Relaxed crystal structures

Cs2C(CN) (I4/mmm), relaxed in r2SCAN:
{"group": "I4/mmm", "cell": {"a": 5.695, "c": 18.985}, "sites": [["Cs", "8g", 0, 0.5, 0.1241], ["C", "4e", 0, 0, 0.0332], ["N", "4e", 0, 0, 0.2284], ["C", "4e", 0, 0, 0.29]]}

Ba2C2O (P-3m1), relaxed in r2SCAN:
{"group": "P-3m1", "cell": {"a": 3.984, "c": 7.909}, "sites": [["Ba", "2d", "1/3", "2/3", 0.2046], ["O", "1a", 0, 0, 0], ["C", "2c", 0, 0, 0.4211]]}

Ba2C2O (C2/m), relaxed in r2SCAN:
{"group": "C2/m", "cell": {"a": 7.355, "b": 4.118, "c": 8.418, "beta": 119.65}, "sites": [["Ba", "4i", 0.4602, 0, 0.2074], ["O", "2a", 0, 0, 0], ["C", "4i", 0.0863, 0, 0.5724]]}

Ba2C2S (P4/nmm), relaxed in r2SCAN:
{"group": "P4/nmm", "origin": 2, "cell": {"a": 4.465, "c": 13.702}, "sites": [["Ba", "2c", 0.25, 0.25, 0.3843], ["Ba", "2c", 0.25, 0.25, 0.8656], ["S", "2c", 0.25, 0.25, 0.6246], ["C", "2c", 0.25, 0.25, 0.079], ["C", "2c", 0.25, 0.25, 0.1705]]}

Sr2C2S (P4/nmm), relaxed in r2SCAN:
{"group": "P4/nmm", "origin": 2, "cell": {"a": 4.194, "c": 12.881}, "sites": [["Sr", "2c", 0.25, 0.25, 0.3846], ["Sr", "2c", 0.25, 0.25, 0.8646], ["S", "2c", 0.25, 0.25, 0.6233], ["C", "2c", 0.25, 0.25, 0.0761], ["C", "2c", 0.25, 0.25, 0.1733]]}

Ca2C2S (P4/nmm), relaxed in r2SCAN:
{"group": "P4/nmm", "origin": 2, "cell": {"a": 3.954, "c": 12.117}, "sites": [["Ca", "2c", 0.25, 0.25, 0.3844], ["Ca", "2c", 0.25, 0.25, 0.8633], ["S", "2c", 0.25, 0.25, 0.6229], ["C", "2c", 0.25, 0.25, 0.0719], ["C", "2c", 0.25, 0.25, 0.1752]]}

Sr2C2S (C2/m), relaxed in r2SCAN:
{"group": "C2/m", "cell": {"a": 6.01, "b": 5.915, "c": 12.805, "beta": 94.62}, "sites": [["Sr", "4i", 0.7254, 0, 0.134], ["Sr", "4i", 0.2303, 0, 0.3836], ["S", "4i", 0.7293, 0, 0.3765], ["C", "4i", 0.2612, 0, 0.0799], ["C", "4i", 0.1938, 0, 0.1699]]}

Sr2C2S (Cmme), relaxed in r2SCAN:
{"group": "Cmme", "cell": {"a": 6.618, "b": 5.913, "c": 11.774}, "sites": [["Sr", "4g", 0, 0.25, 0.3718], ["Sr", "4g", 0, 0.25, 0.8779], ["S", "4g", 0, 0.25, 0.6247], ["C", "8n", 0.0944, 0.25, 0.1255]]}
